Relaxed structures from a DFT study of the reaction Ta(NMe2)5 → Ta(NMe2)4* + NMe2* (dissociative adsorption) on bare Mo(110)

They can include metastable forms and reference structures, such as a clean host or a free molecule. Learned potentials proposed many of the starting structures, and made any amorphous part.

A slab (C10H30Mo64N5Ta), relaxed in r2SCAN+rVV10 with the first 32 atoms held:
110
Lattice="10.8912 0 0 -3.6304 10.2683 0 0 0 27.5" pbc="T T F"
Mo 0.908 1.284 6
Mo 3.63 1.284 6
Mo 6.353 1.284 6
Mo 9.076 1.284 6
Mo 0 3.851 6
Mo 2.723 3.851 6
Mo 5.446 3.851 6
Mo 8.168 3.851 6
Mo -0.908 6.418 6
Mo 1.815 6.418 6
Mo 4.538 6.418 6
Mo 7.261 6.418 6
Mo -1.815 8.985 6
Mo 0.908 8.985 6
Mo 3.63 8.985 6
Mo 6.353 8.985 6
Mo 0 0 8.223
Mo 2.723 0 8.223
Mo 5.446 0 8.223
Mo 8.168 0 8.223
Mo -0.908 2.567 8.223
Mo 1.815 2.567 8.223
Mo 4.538 2.567 8.223
Mo 7.261 2.567 8.223
Mo -1.815 5.134 8.223
Mo 0.908 5.134 8.223
Mo 3.63 5.134 8.223
Mo 6.353 5.134 8.223
Mo -2.723 7.701 8.223
Mo 0 7.701 8.223
Mo 2.723 7.701 8.223
Mo 5.446 7.701 8.223
Mo 3.63 1.283 10.448
Mo 9.076 1.284 10.448
Mo 8.191 3.849 10.433
Mo -0.895 6.404 10.446
Mo 1.815 6.418 10.441
Mo 4.526 6.431 10.446
Mo 6.331 8.986 10.433
Mo 0.93 1.261 10.461
Mo 6.331 1.306 10.46
Mo 0.033 3.823 10.465
Mo 2.75 3.828 10.465
Mo 5.458 3.858 10.454
Mo 7.261 6.417 10.455
Mo -1.828 8.977 10.455
Mo 0.881 9.008 10.466
Mo 3.598 9.012 10.465
Mo 6.361 5.174 12.525
Mo 8.16 7.661 12.525
Mo 10.821 0.018 12.588
Mo 7.331 2.549 12.589
Mo -0.897 2.577 12.577
Mo -1.8 5.128 12.574
Mo 0.891 5.136 12.568
Mo 3.626 5.164 12.552
Mo 0.004 7.672 12.552
Mo 2.74 7.699 12.567
Mo 5.431 7.707 12.574
Mo 4.528 10.259 12.576
Mo 4.575 2.607 12.74
Mo -0.944 10.227 12.742
Mo 5.372 0.058 12.778
Mo 1.889 2.509 12.778
H 0.267 0.567 14.523
H 6.993 1.997 14.523
H 6.953 3.848 14.519
H 7.569 8.985 14.526
H 2.961 4.729 14.641
H 0.673 8.106 14.641
H 1.129 4.888 14.673
H 2.505 7.945 14.671
Ta 3.631 1.284 14.989
N 1.876 2.905 14.976
C 6.576 2.912 15.012
C -2.945 9.922 15.014
N 1.759 9.928 14.975
N 5.136 2.868 15.104
C 2.034 4.347 15.083
C 1.601 8.487 15.082
N -1.505 9.967 15.102
H -0.177 3.202 15.431
H 3.813 9.631 15.428
H 4.884 4.954 15.492
H -1.252 7.88 15.488
C 0.703 2.678 15.84
C 2.933 10.155 15.838
H 6.811 0.928 15.95
H 0.457 1.637 15.953
H 7.073 2.937 15.996
C 4.815 3.988 16.012
C -1.182 8.846 16.009
H -3.439 9.902 16
H 2.04 4.696 16.13
H 1.596 8.137 16.129
H 3.836 3.864 16.458
H -0.202 8.969 16.453
H 0.896 3.077 16.845
H 5.539 4.011 16.833
H -1.904 8.821 16.831
H 2.741 9.756 16.843
N 3.632 1.282 17.085
H 1.624 0.704 17.383
H 5.64 1.857 17.382
C 2.511 0.974 17.948
C 4.753 1.589 17.947
H 2.744 0.14 18.631
H 5.011 0.729 18.587
H 2.252 1.834 18.587
H 4.521 2.423 18.63

A slab (C10H30Mo64N5Ta), relaxed in r2SCAN+rVV10 with the first 32 atoms held:
110
Lattice="10.8912 0 0 -3.6304 10.2683 0 0 0 27.5" pbc="T T F"
Mo 0.908 1.284 6
Mo 3.63 1.284 6
Mo 6.353 1.284 6
Mo 9.076 1.284 6
Mo 0 3.851 6
Mo 2.723 3.851 6
Mo 5.446 3.851 6
Mo 8.168 3.851 6
Mo -0.908 6.418 6
Mo 1.815 6.418 6
Mo 4.538 6.418 6
Mo 7.261 6.418 6
Mo -1.815 8.985 6
Mo 0.908 8.985 6
Mo 3.63 8.985 6
Mo 6.353 8.985 6
Mo 0 0 8.223
Mo 2.723 0 8.223
Mo 5.446 0 8.223
Mo 8.168 0 8.223
Mo -0.908 2.567 8.223
Mo 1.815 2.567 8.223
Mo 4.538 2.567 8.223
Mo 7.261 2.567 8.223
Mo -1.815 5.134 8.223
Mo 0.908 5.134 8.223
Mo 3.63 5.134 8.223
Mo 6.353 5.134 8.223
Mo -2.723 7.701 8.223
Mo 0 7.701 8.223
Mo 2.723 7.701 8.223
Mo 5.446 7.701 8.223
Mo 3.63 1.282 10.428
Mo 9.075 1.284 10.446
Mo 8.191 3.844 10.436
Mo 5.465 3.854 10.448
Mo 1.816 6.416 10.446
Mo 4.515 6.436 10.449
Mo 7.262 6.418 10.449
Mo -1.836 8.981 10.45
Mo 6.328 8.992 10.436
Mo 0.932 1.263 10.469
Mo 6.33 1.306 10.468
Mo 0.038 3.826 10.466
Mo 2.743 3.832 10.469
Mo -0.884 6.399 10.451
Mo 0.887 9.004 10.468
Mo 3.591 9.01 10.467
Mo 3.641 5.2 12.532
Mo 6.375 5.179 12.507
Mo -0.01 7.638 12.53
Mo 8.151 7.658 12.51
Mo 8.164 0.001 12.573
Mo 10.813 0.016 12.602
Mo 7.336 2.551 12.603
Mo 9.981 2.57 12.57
Mo -1.791 5.107 12.564
Mo 0.899 5.109 12.624
Mo 2.737 7.725 12.62
Mo 5.422 7.729 12.561
Mo 4.557 2.619 12.724
Mo -0.928 10.213 12.729
Mo 5.372 0.089 12.799
Mo 1.88 2.475 12.794
H 2.193 4.77 14.425
H 7.506 9.08 14.411
H 6.996 3.812 14.454
H 1.287 8.045 14.482
H 0.299 0.645 14.621
H 6.943 1.989 14.65
H 3.039 8.328 14.825
N 5.077 3 14.899
H 0.494 4.409 14.928
H 5.198 5.122 14.931
N -1.481 9.894 14.924
Ta 3.635 1.291 14.973
C 6.521 2.948 15.006
C -2.926 9.947 14.98
N 1.81 2.751 15.114
C 1.564 4.196 15.145
H -1.597 7.775 15.064
C 1.993 8.6 15.127
N 1.816 10.051 15.086
C 4.745 4.289 15.507
H 7.469 0.228 15.646
H 3.682 4.459 15.552
C -1.167 8.637 15.61
H -0.106 8.476 15.7
H -0.171 2.288 15.797
H 6.896 3.077 16.031
H -3.339 9.805 15.988
C 6.456 0.229 16.076
H 1.76 4.651 16.13
H 1.881 8.173 16.138
C 0.866 2.289 16.162
H 6.217 1.206 16.476
H 1.135 1.311 16.542
H 5.145 4.351 16.528
H -1.599 8.638 16.62
H 2.835 9.808 16.927
H 0.907 2.976 17.014
N 3.688 1.293 17.056
H 3.197 3.325 17.308
H 0.552 9.536 17.353
C 3.918 0.157 17.919
C 3.495 2.457 17.891
H 4.415 2.718 18.442
H -0.605 10.188 18.522
H 4.733 0.355 18.634
H 2.717 2.281 18.651

A slab (C10H30Mo64N5Ta), relaxed in r2SCAN+rVV10 with the first 32 atoms held:
110
Lattice="10.8912 0 0 -3.6304 10.2683 0 0 0 27.5" pbc="T T F"
Mo 0.908 1.284 6
Mo 3.63 1.284 6
Mo 6.353 1.284 6
Mo 9.076 1.284 6
Mo 0 3.851 6
Mo 2.723 3.851 6
Mo 5.446 3.851 6
Mo 8.168 3.851 6
Mo -0.908 6.418 6
Mo 1.815 6.418 6
Mo 4.538 6.418 6
Mo 7.261 6.418 6
Mo -1.815 8.985 6
Mo 0.908 8.985 6
Mo 3.63 8.985 6
Mo 6.353 8.985 6
Mo 0 0 8.223
Mo 2.723 0 8.223
Mo 5.446 0 8.223
Mo 8.168 0 8.223
Mo -0.908 2.567 8.223
Mo 1.815 2.567 8.223
Mo 4.538 2.567 8.223
Mo 7.261 2.567 8.223
Mo -1.815 5.134 8.223
Mo 0.908 5.134 8.223
Mo 3.63 5.134 8.223
Mo 6.353 5.134 8.223
Mo -2.723 7.701 8.223
Mo 0 7.701 8.223
Mo 2.723 7.701 8.223
Mo 5.446 7.701 8.223
Mo 0.909 1.288 10.451
Mo 3.63 1.285 10.458
Mo 6.353 1.282 10.453
Mo 9.069 1.285 10.455
Mo 0.007 3.849 10.455
Mo 5.446 3.849 10.458
Mo 8.167 3.845 10.451
Mo 2.722 3.851 10.454
Mo -0.908 6.416 10.456
Mo 1.821 6.415 10.458
Mo 4.535 6.414 10.452
Mo 7.26 6.42 10.456
Mo -1.815 8.983 10.456
Mo 0.91 8.989 10.452
Mo 3.625 8.988 10.458
Mo 6.354 8.986 10.456
Mo -0.908 2.566 12.563
Mo 1.808 2.551 12.636
Mo 4.539 2.566 12.551
Mo 7.264 2.582 12.636
Mo -1.807 5.142 12.588
Mo 0.898 5.141 12.576
Mo 3.627 5.137 12.628
Mo 6.371 5.153 12.561
Mo -2.723 7.701 12.593
Mo -0.004 7.688 12.588
Mo 2.722 7.7 12.569
Mo 5.449 7.714 12.588
Mo -0.926 10.248 12.562
Mo 1.816 10.265 12.628
Mo 4.547 10.26 12.574
Mo 7.252 10.26 12.589
H 1.583 1.915 14.714
H 7.512 3.199 14.717
H 3.163 5.391 14.976
H 2.296 10.004 14.967
H 4.17 0.087 15.095
H 4.916 5.021 15.089
H 7.014 1.593 15.398
H 2.076 3.521 15.401
C 1.767 2.513 15.659
C 7.323 2.6 15.659
C 4.046 5.335 15.673
C 1.416 10.049 15.671
H 7.05 5.176 15.785
H -1.596 10.206 15.786
H 4.205 6.375 15.997
H 1.271 9.006 15.992
H 0.771 2.544 16.126
H 8.318 2.565 16.127
N 2.735 1.825 16.47
N 6.356 3.287 16.47
C 2.241 0.479 16.725
C 6.851 4.633 16.725
N 5.288 0.675 16.763
N 3.805 4.439 16.764
H 7.306 0.051 16.989
H 1.786 5.065 16.991
Ta 4.545 2.556 17.086
H 1.29 0.525 17.274
H 7.805 4.587 17.268
H 6.139 5.214 17.309
H -0.676 10.165 17.304
C 6.389 0.187 17.58
C 2.704 4.928 17.581
H 2.955 5.906 18.016
H 2.508 9.477 18.016
H 6.61 0.881 18.392
H 2.483 4.235 18.394
N 4.543 2.557 19.053
H 3.088 1.052 19.227
H 5.994 4.066 19.235
C 3.719 1.678 19.857
C 5.357 3.442 19.861
H 4.338 1.021 20.483
H 3.066 2.256 20.526
H 6.003 2.868 20.54
H 4.73 4.102 20.477

A slab (C10H30Mo64N5Ta), relaxed in r2SCAN+rVV10 with the first 32 atoms held:
110
Lattice="10.8912 0 0 -3.6304 10.2683 0 0 0 27.5" pbc="T T F"
Mo 0.908 1.284 6
Mo 3.63 1.284 6
Mo 6.353 1.284 6
Mo 9.076 1.284 6
Mo 0 3.851 6
Mo 2.723 3.851 6
Mo 5.446 3.851 6
Mo 8.168 3.851 6
Mo -0.908 6.418 6
Mo 1.815 6.418 6
Mo 4.538 6.418 6
Mo 7.261 6.418 6
Mo -1.815 8.985 6
Mo 0.908 8.985 6
Mo 3.63 8.985 6
Mo 6.353 8.985 6
Mo 0 0 8.223
Mo 2.723 0 8.223
Mo 5.446 0 8.223
Mo 8.168 0 8.223
Mo -0.908 2.567 8.223
Mo 1.815 2.567 8.223
Mo 4.538 2.567 8.223
Mo 7.261 2.567 8.223
Mo -1.815 5.134 8.223
Mo 0.908 5.134 8.223
Mo 3.63 5.134 8.223
Mo 6.353 5.134 8.223
Mo -2.723 7.701 8.223
Mo 0 7.701 8.223
Mo 2.723 7.701 8.223
Mo 5.446 7.701 8.223
Mo -0.913 6.421 10.444
Mo 1.819 6.419 10.44
Mo 4.532 6.425 10.447
Mo 7.258 6.416 10.448
Mo -1.821 8.992 10.434
Mo 6.355 8.982 10.446
Mo 0.9 1.297 10.457
Mo 3.64 1.279 10.467
Mo 6.331 1.308 10.458
Mo 9.05 1.287 10.456
Mo 0.014 3.838 10.459
Mo 2.753 3.83 10.466
Mo 5.467 3.83 10.462
Mo 8.181 3.841 10.456
Mo 0.911 8.984 10.454
Mo 3.607 9 10.474
Mo 3.625 5.165 12.543
Mo -0.049 7.686 12.51
Mo 7.248 10.221 12.547
Mo 2.672 0.015 12.571
Mo 6.377 5.135 12.566
Mo 0.903 5.166 12.55
Mo 9.059 5.154 12.556
Mo 2.759 7.666 12.618
Mo 5.447 7.709 12.563
Mo 8.158 7.703 12.591
Mo 4.522 10.262 12.561
Mo 1.78 2.517 12.669
Mo 7.327 2.547 12.741
Mo -0.853 2.61 12.651
Mo 1.742 10.258 12.715
Mo 4.593 2.627 12.803
N 0.45 2.739 14.455
H 1.82 7.674 14.636
H 1.123 4.782 14.663
H 6.202 4.651 14.784
H 9.062 0.499 14.89
N 1.61 9.763 14.948
H 0.379 0.696 15.012
N 7.814 2.231 15.026
N 4.644 3.217 15.011
H 4.554 5.334 14.98
H 3.368 8.56 14.974
Ta 5.894 1.508 15.063
C 0.409 4.051 15.118
H -0.579 4.516 15.126
H -0.269 8.788 15.112
C 2.303 8.51 15.221
H 3.297 0.274 15.287
H 2.793 2.329 15.301
C 5.235 4.526 15.297
H 8.09 4.285 15.403
H 7.478 0.166 15.542
C 8.285 0.941 15.536
C 0.439 1.686 15.478
H 2.815 4.076 15.52
C 0.266 9.658 15.53
C 3.366 3.154 15.71
C 8.163 3.338 15.938
H 1.341 1.693 16.101
H -0.401 1.798 16.165
H 0.758 3.987 16.159
H 9.187 3.228 16.285
H 2.193 8.178 16.263
H 5.443 4.689 16.364
H 8.616 0.997 16.575
H 0.315 9.557 16.622
H 3.47 3.023 16.792
H 7.512 3.361 16.817
N 5.732 1.474 17.154
H 2.789 9.74 17.291
H 5.211 3.463 17.667
C 6.134 0.307 17.923
C 5.449 2.51 18.127
H 6.992 0.533 18.578
H 1.693 10.233 18.586
H 4.606 2.234 18.781
H 6.313 2.676 18.792

A slab (C10H30Mo64N5Ta), relaxed in r2SCAN+rVV10 with the first 32 atoms held:
110
Lattice="10.8912 0 0 -3.6304 10.2683 0 0 0 27.5" pbc="T T F"
Mo 0.908 1.284 6
Mo 3.63 1.284 6
Mo 6.353 1.284 6
Mo 9.076 1.284 6
Mo 0 3.851 6
Mo 2.723 3.851 6
Mo 5.446 3.851 6
Mo 8.168 3.851 6
Mo -0.908 6.418 6
Mo 1.815 6.418 6
Mo 4.538 6.418 6
Mo 7.261 6.418 6
Mo -1.815 8.985 6
Mo 0.908 8.985 6
Mo 3.63 8.985 6
Mo 6.353 8.985 6
Mo 0 0 8.223
Mo 2.723 0 8.223
Mo 5.446 0 8.223
Mo 8.168 0 8.223
Mo -0.908 2.567 8.223
Mo 1.815 2.567 8.223
Mo 4.538 2.567 8.223
Mo 7.261 2.567 8.223
Mo -1.815 5.134 8.223
Mo 0.908 5.134 8.223
Mo 3.63 5.134 8.223
Mo 6.353 5.134 8.223
Mo -2.723 7.701 8.223
Mo 0 7.701 8.223
Mo 2.723 7.701 8.223
Mo 5.446 7.701 8.223
Mo -0.915 6.423 10.445
Mo 1.822 6.418 10.439
Mo 4.533 6.422 10.445
Mo 7.257 6.415 10.449
Mo -1.822 8.994 10.434
Mo 6.357 8.981 10.446
Mo 0.898 1.298 10.458
Mo 3.638 1.279 10.47
Mo 6.33 1.308 10.457
Mo 9.049 1.285 10.454
Mo 0.012 3.838 10.459
Mo 2.753 3.829 10.47
Mo 5.466 3.828 10.462
Mo 8.181 3.841 10.457
Mo 0.911 8.983 10.454
Mo 3.61 8.999 10.471
Mo 0.907 5.17 12.544
Mo 3.637 5.161 12.549
Mo -0.046 7.693 12.511
Mo 2.665 0.017 12.569
Mo -0.854 2.613 12.649
Mo 6.376 5.135 12.563
Mo 9.054 5.162 12.557
Mo 2.763 7.667 12.604
Mo 5.457 7.71 12.561
Mo 8.158 7.706 12.593
Mo 7.248 10.227 12.553
Mo 4.524 10.265 12.556
Mo 1.773 2.529 12.685
Mo 7.319 2.552 12.744
Mo 1.743 10.249 12.717
Mo 4.582 2.6 12.805
N 0.428 2.829 14.461
H 1.109 4.883 14.634
H 1.98 7.623 14.63
H 9.092 0.563 14.93
H 5.951 4.727 14.872
H 4.226 5.205 14.944
H 3.492 8.587 14.949
N 1.673 9.701 14.943
N 7.795 2.258 15.023
N 4.568 3.115 15.022
H -0.625 4.636 15.028
H 0.445 0.817 15.112
Ta 5.901 1.473 15.06
C 0.362 4.166 15.07
H 3.28 0.018 15.231
H -0.094 8.547 15.151
C 2.434 8.485 15.204
C 4.979 4.484 15.32
H 2.92 1.912 15.424
H 2.596 3.64 15.431
H 7.937 4.329 15.361
C 0.4 1.827 15.532
C 0.34 9.49 15.523
H 7.512 0.193 15.559
C 8.297 0.993 15.559
C 3.315 2.877 15.725
C 8.082 3.4 15.913
H -0.499 1.914 16.14
H 0.666 4.141 16.128
H 1.238 1.94 16.225
H 9.118 3.367 16.245
H 2.347 8.14 16.244
H 5.069 4.684 16.398
H 8.602 1.07 16.605
H 0.387 9.449 16.619
H 3.429 2.896 16.814
H 7.444 3.396 16.802
N 5.741 1.424 17.151
H 2.819 9.699 17.297
H 5.215 3.413 17.65
C 6.155 0.266 17.925
C 5.452 2.464 18.118
H 7.011 0.503 18.579
H 1.718 10.184 18.59
H 4.606 2.191 18.771
H 6.313 2.635 18.785

A slab (C10H30Mo64N5Ta), relaxed in r2SCAN+rVV10 with the first 32 atoms held:
110
Lattice="10.8912 0 0 -3.6304 10.2683 0 0 0 27.5" pbc="T T F"
Mo 0.908 1.284 6
Mo 3.63 1.284 6
Mo 6.353 1.284 6
Mo 9.076 1.284 6
Mo 0 3.851 6
Mo 2.723 3.851 6
Mo 5.446 3.851 6
Mo 8.168 3.851 6
Mo -0.908 6.418 6
Mo 1.815 6.418 6
Mo 4.538 6.418 6
Mo 7.261 6.418 6
Mo -1.815 8.985 6
Mo 0.908 8.985 6
Mo 3.63 8.985 6
Mo 6.353 8.985 6
Mo 0 0 8.223
Mo 2.723 0 8.223
Mo 5.446 0 8.223
Mo 8.168 0 8.223
Mo -0.908 2.567 8.223
Mo 1.815 2.567 8.223
Mo 4.538 2.567 8.223
Mo 7.261 2.567 8.223
Mo -1.815 5.134 8.223
Mo 0.908 5.134 8.223
Mo 3.63 5.134 8.223
Mo 6.353 5.134 8.223
Mo -2.723 7.701 8.223
Mo 0 7.701 8.223
Mo 2.723 7.701 8.223
Mo 5.446 7.701 8.223
Mo -0.912 6.421 10.444
Mo 1.818 6.424 10.439
Mo 4.536 6.422 10.448
Mo -1.822 8.989 10.436
Mo 6.354 8.983 10.449
Mo 0.9 1.296 10.456
Mo 3.641 1.278 10.464
Mo 6.334 1.304 10.462
Mo 9.051 1.289 10.454
Mo 0.01 3.839 10.455
Mo 2.75 3.833 10.461
Mo 5.469 3.832 10.464
Mo 8.18 3.84 10.455
Mo 7.259 6.417 10.453
Mo 0.908 8.986 10.452
Mo 3.606 8.999 10.473
Mo 3.612 5.165 12.538
Mo -0.034 7.679 12.518
Mo 7.244 10.219 12.541
Mo 2.681 0.011 12.572
Mo -0.857 2.609 12.649
Mo 6.379 5.142 12.574
Mo 0.898 5.168 12.554
Mo 9.063 5.15 12.558
Mo 2.751 7.673 12.592
Mo 5.435 7.701 12.568
Mo 8.164 7.7 12.59
Mo 4.517 10.256 12.572
Mo 1.779 2.52 12.652
Mo 7.319 2.543 12.736
Mo 1.754 10.255 12.724
Mo 4.585 2.636 12.801
N 0.462 2.699 14.448
H 8.934 0.397 14.686
H 1.058 4.763 14.675
H 6.415 4.51 14.796
H -0.466 9.144 14.889
N 1.523 9.891 14.934
H 0.359 0.637 14.952
N 4.627 3.346 14.966
Ta 5.821 1.599 15.113
N 7.786 2.173 15.064
H 4.916 5.442 15.072
H 3.174 8.571 15.108
H 3.3 0.615 15.194
C 0.417 3.989 15.154
H -0.584 4.41 15.237
H 2.936 4.516 15.28
C 5.448 4.513 15.326
H 1.579 7.813 15.267
C 0.494 1.614 15.433
H 8.278 4.187 15.435
C 0.139 9.913 15.414
C 8.271 0.848 15.458
H 2.672 2.781 15.453
C 2.166 8.71 15.517
H 7.449 0.125 15.639
C 3.37 3.584 15.659
H 1.447 1.564 15.978
C 8.215 3.248 15.983
H -0.281 1.733 16.195
H 0.837 3.907 16.168
H 8.829 0.866 16.395
H 9.199 3.024 16.389
H 5.666 4.529 16.404
H 0.081 9.72 16.491
H 2.225 8.787 16.613
H 3.517 3.699 16.74
H 7.523 3.375 16.822
N 5.522 1.591 17.195
H 3.403 1.675 17.279
H 7.558 1.378 17.764
C 4.269 1.595 17.93
C 6.555 1.278 18.168
H 4.152 0.665 18.511
H 6.456 0.254 18.566
H 4.225 2.422 18.658
H 6.492 1.957 19.033

A slab (C10H30Mo64N5Ta), relaxed in r2SCAN+rVV10 with the first 32 atoms held:
110
Lattice="10.8912 0 0 -3.6304 10.2683 0 0 0 27.5" pbc="T T F"
Mo 0.908 1.284 6
Mo 3.63 1.284 6
Mo 6.353 1.284 6
Mo 9.076 1.284 6
Mo 0 3.851 6
Mo 2.723 3.851 6
Mo 5.446 3.851 6
Mo 8.168 3.851 6
Mo -0.908 6.418 6
Mo 1.815 6.418 6
Mo 4.538 6.418 6
Mo 7.261 6.418 6
Mo -1.815 8.985 6
Mo 0.908 8.985 6
Mo 3.63 8.985 6
Mo 6.353 8.985 6
Mo 0 0 8.223
Mo 2.723 0 8.223
Mo 5.446 0 8.223
Mo 8.168 0 8.223
Mo -0.908 2.567 8.223
Mo 1.815 2.567 8.223
Mo 4.538 2.567 8.223
Mo 7.261 2.567 8.223
Mo -1.815 5.134 8.223
Mo 0.908 5.134 8.223
Mo 3.63 5.134 8.223
Mo 6.353 5.134 8.223
Mo -2.723 7.701 8.223
Mo 0 7.701 8.223
Mo 2.723 7.701 8.223
Mo 5.446 7.701 8.223
Mo 3.614 1.288 10.437
Mo 0.009 3.843 10.445
Mo 8.179 3.849 10.446
Mo 4.512 6.433 10.449
Mo 7.254 6.426 10.438
Mo 3.632 8.983 10.439
Mo 0.912 1.282 10.453
Mo 6.341 1.296 10.468
Mo 9.069 1.293 10.456
Mo 5.454 3.843 10.453
Mo 2.716 3.852 10.467
Mo -0.889 6.405 10.466
Mo 1.79 6.44 10.453
Mo -1.797 8.968 10.473
Mo 0.926 8.972 10.468
Mo 6.355 8.982 10.453
Mo 9.057 5.104 12.528
Mo 3.598 5.155 12.535
Mo 6.349 5.165 12.523
Mo 1.822 10.267 12.522
Mo 2.715 0.033 12.58
Mo 10.872 0.015 12.587
Mo 1.865 2.538 12.577
Mo 9.954 2.542 12.564
Mo 5.444 7.72 12.556
Mo 8.142 7.712 12.582
Mo 4.554 10.259 12.574
Mo 7.253 2.53 12.662
Mo 4.576 2.649 12.674
Mo 0.868 5.084 12.746
Mo 0.027 7.666 12.801
Mo 2.707 7.717 12.784
N 5.959 2.733 14.433
H 6.192 4.86 14.704
H 5.856 0.673 14.787
H -2.625 8.132 14.801
N -0.514 7.987 14.95
H -1.257 9.967 14.876
H 1.765 2.71 15.039
N 0.888 4.639 15.012
H 4.177 5.717 15.012
H -1.996 6.468 15.069
Ta 1.197 6.696 15.137
H 5.183 7.163 15.122
N 3.098 7.527 15.097
H 0.513 9.828 15.09
H 2.919 4.04 15.235
H -1.227 4.746 15.219
H -0.555 3.126 15.334
C 6.135 3.913 15.271
C -1.846 7.514 15.324
C 5.922 1.606 15.354
C -0.438 9.387 15.369
C 1.915 3.71 15.5
C 4.242 6.703 15.476
H 3.989 9.397 15.519
C -0.379 4.179 15.603
H 2.249 9.316 15.838
H 7.067 3.842 15.852
C 3.179 8.758 15.894
H 6.843 1.539 15.956
H 5.059 1.671 16.036
H 5.3 4.033 15.98
H -2.07 7.653 16.39
H -0.598 9.525 16.447
H 1.838 3.564 16.586
H 4.319 6.592 16.567
H -0.352 4.27 16.699
H 3.36 8.516 16.949
H 2.625 5.509 17.243
N 0.946 6.803 17.171
H -0.683 8.045 17.654
C 1.926 6.022 17.908
C 0.083 7.446 18.134
H 1.446 5.25 18.53
H 2.524 6.655 18.582
H -0.423 6.707 18.776
H 0.655 8.107 18.804
